Relaxed point defects in SrAcAsMgO6 (P4/nmm)

Each is one defect in a periodic cell, named by the atoms that it adds and removes. Nearby atoms may have rearranged, and its site needn't be the most stable one. Unless it was free, the lattice is the bulk crystal's, which may come from another functional.

One O vacancy (Ac8As8Mg8O47Sr8), relaxed in r2SCAN:
79
Lattice="-11.0221 0 0 0 -11.0221 0 5.511 5.511 7.8146" pbc="T T T"
Sr -6.809 -9.644 0.017
Sr -1.458 -9.644 0.017
Sr -9.644 -6.809 0.017
Sr -9.644 -1.458 0.017
O -4.133 -9.644 0.121
O -9.644 -4.133 0.121
O -4.133 -4.133 0.104
As -9.644 -9.644 1.76
As -4.133 -9.644 1.924
Mg -6.865 -6.865 1.863
Mg -1.401 -6.865 1.863
As -9.644 -4.133 1.924
As -4.133 -4.133 1.904
Mg -6.865 -1.401 1.863
Mg -1.401 -1.401 1.863
O -8.271 -8.271 1.988
O -5.425 -8.341 1.988
O -2.841 -8.341 1.988
O 0.005 -8.271 1.988
O -8.341 -5.425 1.988
O -5.426 -5.426 1.991
O -2.84 -5.426 1.991
O 0.074 -5.425 1.988
O -8.341 -2.841 1.988
O -5.426 -2.84 1.991
O -2.84 -2.84 1.991
O 0.074 -2.841 1.988
O -8.271 0.005 1.988
O 0.005 0.005 1.988
O -5.425 0.074 1.988
O -2.841 0.074 1.988
O 1.378 1.378 3.715
O -4.133 -4.133 3.826
O 1.378 -4.133 3.819
O -4.133 1.378 3.819
Ac -4.133 -6.9 3.913
Ac 1.378 -6.921 3.851
Ac -6.9 -4.133 3.913
Ac -1.367 -4.133 3.913
Ac -4.133 -1.367 3.913
Ac 1.378 -1.345 3.851
Ac -6.921 1.378 3.851
Ac -1.345 1.378 3.851
O -6.832 -6.832 4.015
O -1.434 -6.832 4.015
O -6.832 -1.434 4.015
O -1.434 -1.434 4.015
O -0.083 -5.583 5.825
O 2.839 -5.583 5.825
Mg -4.133 -4.133 5.832
O -0.083 -2.684 5.825
O 2.839 -2.684 5.825
O -5.583 -0.083 5.825
O -2.684 -0.083 5.825
O -0.074 -0.074 5.759
O 2.829 -0.074 5.759
O -5.583 2.839 5.825
O -2.684 2.839 5.825
O -0.074 2.829 5.759
O 2.829 2.829 5.759
O -5.566 -5.566 5.936
O -2.701 -5.566 5.936
Mg 1.378 -4.133 5.919
O -5.566 -2.701 5.936
O -2.701 -2.701 5.936
As -1.378 -1.378 5.899
As 4.134 -1.378 5.899
Mg -4.133 1.378 5.919
Mg 1.378 1.378 5.902
As -1.378 4.134 5.899
As 4.134 4.134 5.899
O -1.324 -1.324 7.681
O 4.079 -1.324 7.681
O -1.324 4.079 7.681
O 4.079 4.079 7.681
Sr 1.378 -1.367 7.789
Sr -1.367 1.378 7.789
Sr 4.123 1.378 7.789
Sr 1.378 4.123 7.789
